Relaxed crystal structures

KBiF6 (Ia-3), relaxed in r2SCAN+rVV10:
{"group": "Ia-3", "cell": {"a": 10.168}, "sites": [["K", "8a", 0, 0, 0], ["Bi", "8b", 0.25, 0.25, 0.25], ["F", "48e", 0.0966, 0.1412, 0.3083]]}

KSbF6 (Ia-3), relaxed in r2SCAN+rVV10:
{"group": "Ia-3", "cell": {"a": 10.019}, "sites": [["K", "8a", 0, 0, 0], ["Sb", "8b", 0.25, 0.25, 0.25], ["F", "48e", 0.1056, 0.143, 0.3084]]}

KAsF6 (R-3), relaxed in r2SCAN+rVV10:
{"group": "R-3", "cell": {"a": 7.194, "c": 7.061}, "sites": [["K", "3b", 0, 0, 0.5], ["As", "3a", 0, 0, 0], ["F", "18f", 0.1558, 0.22, 0.1443]]}

KAsF6 (F-43m), relaxed in r2SCAN+rVV10:
{"group": "F-43m", "cell": {"a": 8.007}, "sites": [["K", "4c", 0.25, 0.25, 0.25], ["As", "4a", 0, 0, 0], ["F", "24f", 0.2174, 0, 0]]}

KAsF6 (R-3), relaxed in r2SCAN+rVV10:
{"group": "R-3", "cell": {"a": 14.308, "c": 7.018}, "sites": [["K", "9d", 0.5, 0, 0.5], ["As", "9e", 0.5, 0, 0], ["F", "18f", 0.4283, -0.1042, 0.1579], ["F", "18f", 0.6158, 0.0412, 0.1377], ["F", "18f", 0.4701, 0.083, 0.1394]]}

KAsF6 (R3m), relaxed in r2SCAN+rVV10:
{"group": "R3m", "cell": {"a": 13.826, "c": 6.997}, "sites": [["K", "9b", 0.1456, 0.8544, 0], ["As", "9b", 0.1402, 0.8598, 0.5019], ["F", "9b", 0.0852, 0.9148, 0.6606], ["F", "9b", 0.1961, 0.8039, 0.3461], ["F", "18c", 0.0199, 0.2158, 0.3613], ["F", "18c", 0.0851, 0.3467, 0.6407]]}

KTaF6 (P42/mcm), relaxed in r2SCAN+rVV10:
{"group": "P4_2/mcm", "cell": {"a": 5.219, "c": 9.515}, "sites": [["K", "2d", 0.5, 0.5, 0.25], ["Ta", "2a", 0, 0, 0], ["F", "4j", 0.2595, 0.2595, 0.5], ["F", "8o", 0.1834, 0.1834, 0.1403]]}

KSbF6 (P42/mcm), relaxed in r2SCAN+rVV10:
{"group": "P4_2/mcm", "cell": {"a": 5.19, "c": 9.541}, "sites": [["K", "2d", 0.5, 0.5, 0.25], ["Sb", "2a", 0, 0, 0], ["F", "4j", 0.2592, 0.2592, 0.5], ["F", "8o", 0.1833, 0.1833, 0.1389]]}

KAsF6 (P-1), relaxed in r2SCAN+rVV10:
{"group": "P-1", "cell": {"a": 14.3, "b": 11.153, "c": 7.037, "alpha": 102.02, "beta": 89.24, "gamma": 108.79}, "sites": [["K", "2i", 0.4542, 0.3029, 0.091], ["K", "2i", 0.7506, 0.4955, 0.4799], ["K", "2i", 0.0522, 0.693, 0.8992], ["K", "2i", 0.3519, 0.898, 0.3158], ["As", "2i", 0.4458, 0.2973, 0.5924], ["As", "2i", 0.7518, 0.5073, -0.014], ["As", "2i", 0.0486, 0.7082, 0.4048], ["As", "2i", 0.3468, 0.9026, 0.8144], ["F", "2i", 0.5065, 0.4327, 0.7733], ["F", "2i", 0.3868, 0.1629, 0.4084], ["F", "2i", 0.3467, 0.261, 0.7365], ["F", "2i", 0.547, 0.3353, 0.4486], ["F", "2i", 0.4985, 0.205, 0.6997], ["F", "2i", 0.3939, 0.3889, 0.4819], ["F", "2i", 0.8072, 0.6341, 0.1778], ["F", "2i", 0.6965, 0.3776, 0.7928], ["F", "2i", 0.6462, 0.463, 0.1161], ["F", "2i", 0.8565, 0.55, 0.8526], ["F", "2i", 0.7988, 0.4076, 0.089], ["F", "2i", 0.7045, 0.6048, 0.8791], ["F", "2i", 0.0991, 0.8359, 0.5999], ["F", "2i", 0.9975, 0.5757, 0.2114], ["F", "2i", 0.9396, 0.6647, 0.5259], ["F", "2i", 0.1579, 0.7491, 0.2832], ["F", "2i", 0.0927, 0.6097, 0.5177], ["F", "2i", 0.0062, 0.803, 0.2863], ["F", "2i", 0.4007, 0.0383, 0.9997], ["F", "2i", 0.2925, 0.7654, 0.632], ["F", "2i", 0.2411, 0.8663, 0.947], ["F", "2i", 0.4535, 0.9377, 0.6851], ["F", "2i", 0.3937, 0.8115, 0.9368], ["F", "2i", 0.3013, 0.9924, 0.692]]}

KAsF6 (P-3), relaxed in r2SCAN+rVV10:
{"group": "P-3", "cell": {"a": 12.317, "c": 7.047}, "sites": [["K", "1b", 0, 0, 0.5], ["K", "6g", 0.3266, -0.0057, 0.8108], ["As", "1a", 0, 0, 0], ["As", "6g", 0.3367, -0.0039, 0.3177], ["F", "6g", 0.1263, 0.0959, 0.1448], ["F", "6g", 0.4606, 0.0908, 0.4635], ["F", "6g", 0.239, 0.0318, 0.4507], ["F", "6g", 0.2977, -0.1306, 0.4637], ["F", "6g", 0.212, -0.0993, 0.1675], ["F", "6g", 0.433, -0.0384, 0.1781], ["F", "6g", 0.3728, 0.1225, 0.1669]]}

K6Na(AsF6)7 (P-3), relaxed in r2SCAN+rVV10:
{"group": "P-3", "cell": {"a": 12.28, "c": 6.998}, "sites": [["Na", "1b", 0, 0, 0.5], ["K", "6g", 0.3273, -0.0056, 0.814], ["As", "1a", 0, 0, 0], ["As", "6g", 0.3342, -0.0045, 0.3207], ["F", "6g", 0.1259, 0.0964, 0.147], ["F", "6g", 0.4574, 0.0907, 0.4691], ["F", "6g", 0.2337, 0.0289, 0.4531], ["F", "6g", 0.2965, -0.1316, 0.4669], ["F", "6g", 0.2106, -0.1007, 0.1676], ["F", "6g", 0.4326, -0.037, 0.1805], ["F", "6g", 0.3703, 0.1226, 0.1698]]}
